Relaxed surfaces of Zr2LaN3 (P63/mmc)

Miller indices refer to the conventional cell with roughly a = 3.3 Å, c = 34.6 Å. A slab's termination, or an adsorbate's site, needn't be the most stable one. Unless it was free, the lattice is the bulk crystal's, which may come from another functional.

A (10-16) slab (16 La, 48 N and 32 Zr atoms), relaxed in r2SCAN:
96
Lattice="3.3128 0 0 0 38.6222 0 0 0 28.0916" pbc="T T F"
N 1.656 23.674 8.401
N 1.656 30.231 9.021
N 0 20.274 9.289
Zr 1.656 21.848 9.29
Zr 0 24.525 9.407
La 1.656 28.036 9.431
La 1.656 15.256 9.666
N 0 17.261 9.703
Zr 1.656 18.758 9.678
N 0 13.231 9.914
N 1.656 36.616 9.857
Zr 0 30.831 10.145
La 1.656 34.423 10.23
Zr 1.656 11.745 10.285
N 0 10.164 10.408
La 1.656 8.223 10.456
N 0 22.713 10.647
N 0 6.177 10.758
N 1.656 25.341 10.851
Zr 0 37.27 10.926
Zr 1.656 4.696 11.139
N 0 3.079 11.343
N 0 28.947 11.262
N 1.656 31.613 11.599
Zr 1.656 1.514 11.686
Zr 0 20.634 11.697
N 1.656 18.94 11.773
Zr 0 17.339 12.033
Zr 1.656 23.471 12.082
N 0 35.287 12.051
N 1.656 15.846 12.151
N 1.656 11.863 12.345
La 0 26.564 12.262
La 0 13.892 12.379
N 1.656 37.97 12.527
Zr 0 10.336 12.736
Zr 1.656 29.671 12.755
N 1.656 8.85 12.969
La 0 32.791 12.971
N 1.656 4.885 13.195
La 0 6.909 13.215
N 1.656 21.435 13.171
N 0 24.106 13.428
Zr 1.656 35.949 13.466
Zr 0 3.401 13.619
N 1.656 1.83 13.828
Zr 0 0.111 13.999
N 1.656 27.715 13.967
Zr 1.656 19.33 14.092
N 0 30.349 14.125
N 0 17.612 14.263
Zr 1.656 16.041 14.473
Zr 0 22.115 14.626
N 1.656 33.958 14.664
La 1.656 12.532 14.876
N 0 14.556 14.897
N 0 36.629 14.92
N 0 10.591 15.123
La 1.656 25.273 15.121
Zr 0 28.393 15.336
Zr 1.656 9.106 15.355
N 0 20.094 15.564
La 1.656 5.549 15.712
N 0 7.579 15.746
La 1.656 31.5 15.829
N 0 3.595 15.941
N 1.656 22.777 16.041
Zr 0 34.593 16.01
Zr 1.656 2.103 16.059
N 0 0.501 16.318
Zr 0 17.927 16.406
Zr 1.656 37.43 16.395
N 0 26.451 16.493
N 1.656 16.363 16.749
N 1.656 29.117 16.83
Zr 0 14.745 16.953
Zr 1.656 20.794 17.165
N 0 32.723 17.241
N 1.656 13.264 17.333
N 1.656 35.351 17.445
La 0 11.218 17.636
N 1.656 9.278 17.683
Zr 0 7.696 17.807
La 0 23.641 17.862
Zr 1.656 27.232 17.947
N 1.656 6.21 18.178
N 0 21.448 18.234
Zr 0 0.684 18.414
N 1.656 2.181 18.389
La 0 4.186 18.426
La 0 30.027 18.66
Zr 1.656 33.539 18.684
Zr 0 36.215 18.802
N 1.656 37.789 18.803
N 0 27.832 19.071
N 0 34.39 19.691

A (10-13) slab (16 La, 48 N and 32 Zr atoms), relaxed in r2SCAN with the first 57 atoms held:
96
Lattice="3.3128 0 0 1.6564 35.6292 0 0 0 30.9521" pbc="T T F"
Zr 3.313 3.49 12.28
La 3.313 12.033 12.436
La 1.656 0.353 12.484
N 3.313 20.041 12.458
Zr 1.656 32.857 12.692
N 1.656 10.044 12.926
La 1.656 18.052 12.948
La 3.313 29.732 12.9
Zr 1.656 26.594 13.104
Zr 3.313 23.776 13.388
N 1.656 4.49 13.514
N 3.313 16.109 13.45
Zr 3.313 8.664 13.568
N 3.313 1.88 13.85
N 3.313 33.809 13.914
N 1.656 22.189 13.978
Zr 1.656 14.696 14.084
N 1.656 7.202 14.19
N 3.313 27.512 14.318
N 1.656 31.212 14.254
Zr 3.313 20.727 14.6
N 3.313 13.282 14.718
N 1.656 24.902 14.654
Zr 3.313 5.615 14.78
Zr 1.656 2.797 15.064
La 1.656 11.34 15.22
N 1.656 19.348 15.242
La 1.656 35.289 15.268
Zr 3.313 32.164 15.476
N 3.313 9.351 15.71
La 3.313 17.359 15.732
La 1.656 29.039 15.684
Zr 3.313 25.901 15.888
N 1.656 15.416 16.234
Zr 1.656 23.083 16.172
N 3.313 3.797 16.298
Zr 1.656 7.971 16.352
N 1.656 1.187 16.634
N 1.656 33.115 16.698
N 3.313 21.496 16.762
Zr 3.313 14.003 16.868
N 3.313 6.509 16.974
N 3.313 30.519 17.038
N 1.656 26.819 17.102
Zr 1.656 20.034 17.384
N 3.313 24.208 17.438
N 1.656 12.589 17.502
Zr 1.656 4.922 17.564
Zr 3.313 2.104 17.848
La 3.313 10.647 18.004
N 3.313 18.655 18.026
La 3.313 34.596 18.053
Zr 1.656 31.471 18.26
N 1.656 8.658 18.494
La 1.656 16.666 18.517
La 3.313 28.346 18.468
Zr 1.656 25.208 18.672
Zr 3.313 25.06 8.197
N 1.656 23.558 8.512
N 1.656 32.694 8.986
Zr 3.313 22.144 9.237
N 1.656 26.251 9.183
N 1.656 20.715 9.64
La 1.656 30.62 9.764
Zr 3.313 33.51 9.975
La 3.313 18.766 10.083
Zr 3.313 27.245 10.426
N 1.656 16.817 10.727
Zr 1.656 24.455 10.702
N 3.313 22.844 11.235
N 1.656 34.479 11.271
Zr 3.313 15.481 11.429
N 3.313 31.862 11.367
N 1.656 2.561 11.457
N 1.656 28.238 11.537
N 1.656 13.991 11.918
Zr 1.656 21.339 11.876
N 3.313 25.607 11.885
N 3.313 14.706 19.035
N 1.656 3.067 19.078
Zr 3.313 7.353 19.075
N 3.313 0.439 19.425
Zr 1.656 13.215 19.524
N 3.313 26.165 19.501
N 3.313 32.402 19.513
N 1.656 5.847 19.714
Zr 3.313 4.225 20.25
N 3.313 11.878 20.228
Zr 1.656 1.394 20.547
La 1.656 9.929 20.865
La 1.656 33.522 20.912
N 3.313 7.972 21.307
Zr 1.656 6.54 21.711
N 3.313 2.438 21.765
N 3.313 5.13 22.441
Zr 1.656 3.624 22.75

A (0001) slab (8 La, 24 N and 16 Zr atoms), relaxed in r2SCAN with the first 38 atoms held:
48
Lattice="3.3128 0 0 0 5.738 0 0 0 50.2139" pbc="T T F"
N 1.656 0.956 12.021
N 0 3.825 12.021
La 0 1.913 13.785
La 1.656 4.782 13.785
N 0 0 15.596
N 1.656 2.869 15.596
Zr 1.656 0.956 16.78
Zr 0 3.825 16.78
N 0 1.913 18.048
N 1.656 4.782 18.048
Zr 0 0 19.446
Zr 1.656 2.869 19.446
N 0 1.913 20.843
N 1.656 4.782 20.843
Zr 1.656 0.956 22.112
Zr 0 3.825 22.112
N 0 0 23.295
N 1.656 2.869 23.295
La 0 1.913 25.107
La 1.656 4.782 25.107
N 1.656 0.956 26.87
N 0 3.825 26.87
Zr 0 0 28.089
Zr 1.656 2.869 28.089
N 0 1.913 29.308
N 1.656 4.782 29.308
La 1.656 0.956 31.071
La 0 3.825 31.071
N 0 0 32.883
N 1.656 2.869 32.883
Zr 0 1.913 34.067
Zr 1.656 4.782 34.067
N 1.656 0.956 35.335
N 0 3.825 35.335
Zr 0 0 36.733
Zr 1.656 2.869 36.733
N 1.656 0.956 38.13
N 0 3.825 38.13
La 1.656 0.731 8.122
N 0 1.791 9.513
N 1.656 4.856 9.669
Zr 1.656 2.89 10.729
Zr 0 5.701 10.914
Zr 1.656 4.82 39.278
Zr 0 1.898 39.492
N 0 5.672 40.509
N 1.656 2.97 40.645
La 0 4.064 42.091

A (10-19) slab (20 La, 60 N and 40 Zr atoms), relaxed in r2SCAN with the first 42 atoms held:
120
Lattice="3.3128 0 0 1.6564 43.1518 0 0 0 26.8791" pbc="T T F"
N 1.656 6.378 11.39
La 3.313 36.757 11.399
La 1.656 22.535 11.52
N 1.656 41.839 11.614
N 3.313 24.558 11.838
Zr 1.656 26.079 11.78
N 3.313 27.668 11.773
Zr 1.656 29.36 11.843
N 3.313 34.161 11.848
Zr 1.656 4.217 12.163
Zr 1.656 39.718 12.417
Zr 3.313 32.068 12.672
N 1.656 2.124 12.987
Zr 3.313 6.925 12.992
N 1.656 11.726 12.997
N 1.656 8.617 13.062
Zr 3.313 10.206 13.055
N 1.656 37.597 13.221
La 3.313 13.75 13.315
N 3.313 29.907 13.445
La 3.313 42.68 13.436
N 1.656 18.833 13.53
N 1.656 15.735 13.604
Zr 3.313 17.284 13.567
N 3.313 4.661 13.688
La 1.656 35.04 13.698
La 3.313 20.818 13.819
N 3.313 40.123 13.913
N 1.656 22.842 14.137
Zr 3.313 24.362 14.079
N 1.656 25.951 14.071
Zr 3.313 27.643 14.141
N 1.656 32.444 14.146
Zr 3.313 2.5 14.462
Zr 3.313 38.002 14.716
Zr 1.656 30.351 14.97
N 3.313 0.407 15.286
Zr 1.656 5.209 15.291
N 3.313 10.01 15.296
N 3.313 6.901 15.361
Zr 1.656 8.489 15.353
N 3.313 35.881 15.519
Zr 1.656 42.984 8.029
Zr 3.313 35.12 8.301
N 1.656 11.915 8.55
N 1.656 15.084 8.475
N 1.657 5.415 8.568
Zr 3.313 13.608 8.607
La 3.313 17.27 8.604
La 1.656 3.243 8.698
Zr 3.313 10.227 8.717
N 1.656 41.094 8.673
N 1.657 19.213 8.925
La 1.656 38.706 8.942
N 1.656 22.305 8.983
N 3.313 33.189 8.984
Zr 3.313 20.786 9.09
La 3.313 24.342 9.146
N 1.656 0.416 9.211
N 3.314 8.209 9.328
N 1.657 35.767 9.418
N 1.657 26.33 9.478
N 1.657 29.412 9.458
Zr 3.312 27.832 9.644
Zr 3.313 6.057 9.653
Zr 3.313 31.014 9.674
Zr 3.313 41.441 10.197
Zr 1.656 33.703 10.475
N 3.313 3.784 10.625
N 3.313 13.465 10.692
Zr 1.656 8.613 10.768
Zr 1.656 11.925 10.827
N 3.313 39.291 10.831
N 3.313 10.383 10.855
La 1.656 15.497 11.012
La 3.313 1.289 11.091
N 3.313 17.463 11.212
Zr 1.656 18.969 11.241
N 3.313 20.552 11.168
N 1.656 31.573 11.155
La 1.656 11.972 15.576
N 1.656 28.206 15.718
La 1.656 40.984 15.847
N 3.313 14 15.945
Zr 1.656 15.589 15.885
N 3.313 17.098 15.918
N 1.656 3.009 15.964
La 3.313 33.319 16.001
La 1.656 19.072 16.124
Zr 1.656 22.653 16.31
N 3.313 24.2 16.283
N 1.656 38.492 16.303
N 3.313 21.113 16.439
Zr 1.656 25.989 16.378
N 3.313 30.796 16.497
Zr 1.656 0.884 16.669
Zr 1.656 36.018 17.242
Zr 3.313 3.569 17.461
Zr 3.313 6.74 17.491
Zr 3.313 28.604 17.488
N 1.656 33.894 17.512
N 1.656 5.164 17.671
N 1.656 8.236 17.656
N 3.313 26.408 17.793
N 3.313 41.991 17.776
La 3.313 10.224 17.996
Zr 3.313 13.763 18.017
N 1.656 12.242 18.135
N 3.313 1.435 18.154
N 1.656 15.337 18.19
La 3.313 38.869 18.157
N 3.313 36.75 18.335
Zr 3.313 24.375 18.413
La 1.656 31.482 18.449
La 3.313 17.284 18.516
Zr 3.313 20.968 18.525
N 1.656 22.665 18.576
N 1.656 29.272 18.554
N 1.656 19.497 18.654
Zr 1.656 42.685 18.875

A (10-17) slab (20 La, 60 N and 40 Zr atoms), relaxed in r2SCAN with the first 43 atoms held:
120
Lattice="3.3128 0 0 1.6564 39.9835 0 0 0 28.7075" pbc="T T F"
La 3.313 5.644 12.029
N 1.656 7.65 12.088
N 1.656 30.47 12.072
Zr 3.313 2.094 12.178
N 1.656 0.517 12.368
La 3.313 25.396 12.442
Zr 1.656 38.811 12.493
N 1.656 20.268 12.782
N 3.313 34.042 13.04
Zr 1.656 28.455 13.113
N 3.313 22.869 13.186
N 1.656 36.642 13.445
Zr 1.656 18.099 13.734
La 3.313 31.514 13.784
N 3.313 16.41 13.858
Zr 1.656 14.833 14.048
N 3.313 9.277 14.139
La 1.656 11.282 14.198
Zr 3.313 20.885 14.246
N 1.656 26.441 14.155
N 3.313 13.329 14.281
N 3.313 2.157 14.427
Zr 1.656 7.743 14.354
La 1.656 4.203 14.51
Zr 1.656 34.585 14.462
N 3.313 6.209 14.569
N 3.313 29.029 14.552
Zr 1.656 0.653 14.659
N 1.656 39.059 14.849
La 1.656 23.955 14.923
Zr 3.313 37.37 14.974
N 3.313 18.827 15.262
N 1.656 32.6 15.521
Zr 3.313 27.014 15.594
N 1.656 21.428 15.667
N 3.313 35.201 15.926
Zr 3.313 16.658 16.214
N 1.656 14.969 16.339
La 1.656 30.073 16.265
Zr 3.313 13.392 16.529
N 1.656 7.836 16.62
N 3.313 25 16.636
La 3.313 9.841 16.679
N 1.656 22.738 8.222
N 3.313 36.877 8.308
Zr 1.656 31.244 8.368
La 3.313 34.675 8.563
N 3.312 19.27 8.926
Zr 1.656 20.857 8.986
La 1.656 14.231 9.111
N 3.313 12.227 9.24
N 1.656 29.447 9.23
N 3.313 16.232 9.273
Zr 1.656 17.741 9.287
Zr 3.313 23.57 9.256
La 1.656 7.179 9.449
Zr 1.656 37.468 9.412
N 3.313 5.042 9.541
N 3.313 9.146 9.549
Zr 1.656 10.715 9.542
N 3.313 31.961 9.485
Zr 1.656 3.58 9.819
La 1.657 27.093 9.772
N 3.313 1.914 9.93
Zr 1.656 0.304 10.198
N 3.313 21.663 10.367
N 1.656 35.476 10.466
N 1.656 24.32 10.741
Zr 3.313 29.946 10.707
N 3.313 38.107 11.021
Zr 3.313 19.511 11.341
La 1.656 33.025 11.251
N 1.656 17.815 11.408
N 1.656 10.72 11.628
Zr 3.313 16.217 11.59
N 3.313 27.855 11.56
N 1.656 14.743 11.705
La 3.313 12.762 11.751
Zr 1.657 22.388 11.828
N 1.656 3.62 11.915
Zr 3.313 9.15 11.883
Zr 3.313 36.063 11.936
Zr 3.313 6.34 16.826
N 1.656 11.871 16.796
Zr 1.656 19.409 16.762
Zr 3.313 33.106 16.875
N 1.657 0.745 16.998
La 3.313 2.725 16.962
N 1.656 4.769 17.08
N 1.656 27.691 17.1
Zr 1.656 39.261 17.117
N 3.313 37.658 17.303
La 3.313 22.482 17.43
Zr 1.656 35.96 17.37
N 1.656 17.38 17.711
N 3.313 31.176 17.953
N 3.313 20.035 18.217
Zr 1.656 25.312 18.344
N 1.656 33.821 18.339
Zr 1.656 15.213 18.512
N 3.313 13.59 18.773
Zr 1.656 11.919 18.889
N 1.657 23.207 18.879
La 3.313 28.268 18.904
Zr 1.656 4.777 19.168
N 3.312 6.349 19.157
N 3.312 10.458 19.167
La 1.656 8.316 19.256
Zr 3.313 18.117 19.322
N 3.313 26.154 19.328
Zr 1.656 31.933 19.43
Zr 3.313 37.742 19.421
N 1.656 39.241 19.437
N 3.312 3.272 19.471
La 1.656 1.267 19.592
Zr 3.313 34.627 19.729
N 1.656 36.211 19.785
La 1.656 20.998 20.128
N 1.656 18.768 20.392
N 3.313 32.741 20.484

A (10-18) slab (20 La, 60 N and 40 Zr atoms), relaxed in r2SCAN with the first 42 atoms held:
120
Lattice="3.3128 0 0 0 41.4988 0 0 0 28.6261" pbc="T T F"
N 0 4.924 12.045
La 1.656 10.011 11.979
Zr 1.656 13.564 12.042
N 0 12.049 12.184
N 0 32.799 12.184
Zr 0 19.593 12.6
N 1.656 35.37 12.743
N 1.656 25.145 12.842
La 0 30.231 12.775
N 0 27.704 13.394
N 0 17.479 13.493
La 1.656 22.618 13.46
Zr 1.656 33.256 13.635
N 1.656 20.05 14.052
N 1.656 40.8 14.052
N 1.656 6.426 14.19
Zr 0 39.285 14.194
La 0 1.339 14.257
Zr 0 4.882 14.313
N 1.656 13.563 14.337
Zr 0 15.256 14.313
Zr 0 25.631 14.313
Zr 0 36.006 14.313
N 1.656 37.699 14.289
N 1.656 3.337 14.436
La 0 8.424 14.369
Zr 0 11.977 14.432
N 1.656 10.462 14.574
N 1.656 31.212 14.574
Zr 1.656 18.006 14.991
N 0 33.784 15.134
N 0 23.558 15.232
La 1.656 28.645 15.166
N 1.656 26.118 15.784
N 1.656 15.892 15.883
La 0 21.031 15.851
Zr 0 31.669 16.026
N 0 18.464 16.442
N 0 39.213 16.442
N 0 4.839 16.581
Zr 1.656 37.698 16.584
La 1.656 41.251 16.647
Zr 0 22.344 8.052
La 1.656 26.075 8.428
N 1.656 28.281 8.359
N 0 20.483 8.891
N 1.656 23.094 9.122
N 1.656 2.397 9.35
La 0 4.577 9.387
N 1.656 9.633 9.465
La 0 11.679 9.51
Zr 0 0.938 9.567
N 1.656 6.542 9.59
N 1.656 16.765 9.558
Zr 0 28.723 9.581
N 1.656 40.737 9.602
Zr 0 8.119 9.661
N 1.656 13.691 9.731
Zr 0 18.38 9.689
Zr 0 15.203 9.809
Zr 0 39.07 9.861
N 1.656 34.254 9.986
Zr 1.656 21.115 10.338
La 1.656 32.107 10.261
N 0 26.718 10.359
N 0 37.088 10.585
La 0 24.195 10.951
Zr 0 34.963 11.042
N 1.656 19.016 11.134
N 1.656 29.32 11.11
N 0 0.908 11.657
N 0 21.641 11.742
N 0 8.008 11.75
La 1.656 2.953 11.87
Zr 1.656 6.428 11.919
N 0 15.151 11.925
Zr 1.656 27.211 11.936
Zr 1.656 40.879 11.876
Zr 1.656 16.848 11.962
Zr 1.656 37.572 11.999
N 0 39.342 11.99
N 0 11.92 16.636
Zr 1.656 13.69 16.627
Zr 1.656 3.336 16.707
Zr 1.656 24.051 16.69
Zr 1.656 34.414 16.664
N 0 36.111 16.701
La 1.656 6.81 16.756
Zr 1.656 10.383 16.75
N 0 1.755 16.876
N 0 29.621 16.884
N 0 8.856 16.969
N 1.656 21.943 17.516
N 1.656 32.246 17.492
Zr 0 16.299 17.585
La 0 27.067 17.675
N 0 14.175 18.041
N 0 24.544 18.267
Zr 1.656 30.147 18.288
La 1.656 19.155 18.365
N 1.656 17.008 18.64
Zr 0 12.192 18.765
Zr 0 36.06 18.817
Zr 0 32.882 18.937
N 1.656 37.572 18.895
Zr 0 1.645 18.965
N 1.656 3.222 19.036
N 1.656 10.525 19.024
Zr 0 22.54 19.046
Zr 0 8.825 19.059
N 1.656 34.497 19.068
La 0 39.583 19.116
N 1.656 0.13 19.161
La 0 5.186 19.239
N 1.656 7.366 19.276
N 1.656 28.168 19.504
N 0 30.78 19.735
La 1.656 25.187 20.198
N 1.656 22.981 20.267
Zr 0 28.918 20.574

A (1 0 -1 10) slab (20 La, 60 N and 40 Zr atoms), relaxed in r2SCAN with the first 44 atoms held:
120
Lattice="3.3128 0 0 0 44.9274 0 0 0 27.1801" pbc="T T F"
Zr 0 2.157 11.52
La 0 20.484 11.815
N 0 29.58 11.907
N 1.656 37.272 12.076
N 0 0.025 12.236
N 1.656 22.489 12.236
Zr 0 24.01 12.256
N 1.656 25.597 12.33
La 1.656 34.693 12.422
Zr 1.656 4.82 12.486
Zr 0 27.283 12.486
N 0 6.506 12.643
La 0 42.337 12.551
Zr 1.656 8.092 12.717
N 0 9.614 12.737
N 1.656 32.078 12.737
N 0 39.758 12.896
N 1.656 2.523 13.066
La 1.656 11.619 13.158
N 0 13.587 13.548
Zr 1.656 29.945 13.453
Zr 1.656 15.135 13.59
N 0 16.684 13.632
Zr 0 37.599 13.59
Zr 1.656 0.325 13.728
La 1.656 18.652 14.023
N 1.656 27.748 14.115
N 0 35.44 14.284
N 0 20.657 14.444
N 1.656 43.12 14.444
Zr 1.656 22.178 14.463
N 0 23.765 14.537
La 0 32.861 14.629
Zr 0 2.987 14.694
Zr 1.656 25.451 14.694
La 1.656 40.505 14.759
N 1.656 4.674 14.851
Zr 0 6.26 14.925
N 1.656 7.782 14.944
N 0 30.246 14.944
N 1.656 37.926 15.104
N 0 0.69 15.273
La 0 9.787 15.365
Zr 0 28.113 15.66
La 0 1.4 8.013
N 0 3.511 7.987
N 0 10.024 8.305
Zr 1.656 8.335 8.384
Zr 1.656 11.718 8.449
N 0 13.194 8.389
La 1.656 15.369 8.638
N 0 43.261 8.803
N 1.656 6.277 8.877
Zr 1.656 4.137 9.144
N 0 17.295 9.056
Zr 1.656 33.238 9.237
Zr 1.656 18.861 9.299
N 0 20.378 9.266
Zr 0 41.313 9.355
La 1.656 22.404 9.54
N 1.656 31.274 9.831
N 1.656 1.81 9.955
N 0 24.392 9.969
N 0 39.138 9.957
N 0 27.47 10.122
La 0 36.782 10.081
Zr 1.656 25.872 10.21
La 1.656 44.173 10.201
Zr 0 6.623 10.354
Zr 1.656 29.061 10.404
N 0 33.822 10.396
N 1.656 8.376 10.529
N 1.656 11.465 10.526
Zr 0 9.922 10.581
N 1.656 41.572 10.656
N 0 4.355 10.864
La 0 13.479 10.947
N 1.656 15.433 11.25
Zr 0 31.713 11.338
Zr 0 16.935 11.353
N 1.656 18.52 11.362
Zr 1.656 39.417 11.395
N 1.656 11.751 15.818
Zr 0 13.335 15.827
Zr 1.656 35.781 15.785
Zr 0 43.485 15.843
N 1.656 14.838 15.93
La 0 16.791 16.234
N 0 25.916 16.316
N 1.656 33.626 16.524
Zr 0 20.349 16.6
N 1.656 18.805 16.654
N 1.656 21.895 16.652
Zr 1.656 1.209 16.776
Zr 0 23.648 16.826
N 0 41.376 16.784
Zr 1.656 4.399 16.97
La 1.656 31.024 16.979
N 0 2.801 17.058
La 0 38.416 17.1
N 0 5.879 17.211
N 1.656 28.461 17.225
N 0 36.06 17.223
N 1.656 43.924 17.349
La 1.656 7.866 17.64
Zr 0 33.885 17.825
N 0 9.892 17.914
Zr 1.656 11.41 17.881
Zr 1.656 41.96 17.943
Zr 1.656 26.133 18.036
N 0 12.976 18.124
N 1.656 23.993 18.303
N 0 31.937 18.377
La 1.656 14.902 18.542
Zr 1.656 18.553 18.731
N 0 17.076 18.791
Zr 1.656 21.936 18.796
N 0 20.247 18.875
N 0 26.759 19.193
La 0 28.871 19.167
